Relaxed structures: In0.3125Ga0.6875P/In0.125Al0.875As on GaAs(001)

Each layer is strained to the substrate's lattice, and an alloy is one quasirandom cell.

A superlattice of the two layers (Al20As24Ga15In13P24), relaxed in r2SCAN:
96
Lattice="7.9917 0 0 0 7.9917 0 0 0 33.8638" pbc="T T T"
In 0.039 4.041 0.731
In 0.048 7.941 0.717
In 3.95 7.949 0.724
Ga 3.946 4.044 0.793
P 5.907 4.096 2.105
P 5.998 7.893 2.167
P 2.072 4.017 2.253
P 1.997 7.978 2.317
In 5.982 2.013 3.537
Ga 5.98 5.983 3.52
Ga 2.009 2.01 3.584
Ga 2.009 5.986 3.599
P 4.025 5.993 4.877
P 7.961 5.98 4.859
P 0.082 2.005 4.96
P 3.912 1.997 4.978
Ga 4.001 4.027 6.218
Ga 7.985 4.024 6.216
Ga 4 7.959 6.221
Ga 7.985 7.957 6.22
P 5.993 3.993 7.539
P 1.997 4.099 7.478
P 2.007 7.886 7.498
P 5.979 0.002 7.56
In 2.013 2.009 8.886
Ga 5.979 2.012 8.884
Ga 2.009 5.98 8.868
Ga 5.982 5.98 8.867
P 0.009 5.995 10.132
P 7.888 1.991 10.247
P 3.986 5.915 10.199
P 4.099 2.087 10.316
Ga 4.005 4.038 11.65
In 7.989 4.031 11.702
In 4.005 7.959 11.699
In 7.99 7.951 11.716
P 2.122 3.993 13.098
P 5.874 4.112 13.077
P 2.009 0.01 13.239
P 5.99 7.876 13.223
Ga 2.048 2.042 14.496
In 5.956 2.041 14.521
Ga 5.949 5.948 14.541
Ga 2.039 5.956 14.461
P 0.03 5.867 15.74
P 0.115 2.118 15.846
P 3.957 5.982 15.881
P 3.89 2.004 15.987
Al 0.054 4.027 17.213
Al 3.949 4.024 17.244
In 0.055 7.956 17.176
Al 3.945 7.96 17.225
As 6.006 4.099 18.556
As 5.911 7.892 18.627
As 1.993 4.018 18.714
As 2.086 7.978 18.784
Al 2.008 2.016 20.134
In 5.988 2.017 20.099
Al 5.987 5.977 20.105
Al 2.008 5.982 20.166
As 7.977 5.994 21.546
As 0.089 1.999 21.622
As 3.909 2.004 21.635
As 4.014 5.983 21.56
Al 0.009 4.011 22.992
Al 3.991 4.009 22.992
Al 0.008 7.977 22.991
Al 3.99 7.975 22.992
As 5.995 0 24.402
As 2.008 4.008 24.4
As 5.987 3.995 24.389
As 1.998 7.981 24.412
Al 2.011 2.006 25.807
Al 5.982 2.006 25.81
Al 2.01 5.987 25.81
Al 5.98 5.986 25.811
As 3.997 1.992 27.249
As 0.001 2.077 27.186
As 0.009 5.914 27.173
As 3.984 6 27.236
Al 3.984 4.004 28.648
Al 0.016 4.004 28.662
In 0.019 7.984 28.729
Al 3.981 7.983 28.668
As 5.989 4.089 30.024
As 2.006 3.986 30.095
As 2.132 0.016 30.242
As 5.866 7.9 30.171
Al 2.043 2.046 31.601
In 5.947 2.045 31.618
Al 5.947 5.946 31.594
Al 2.034 5.953 31.554
As 0.013 5.985 32.888
As 0.106 2.001 33.03
As 3.966 5.869 33.036
As 3.886 2.122 33.178
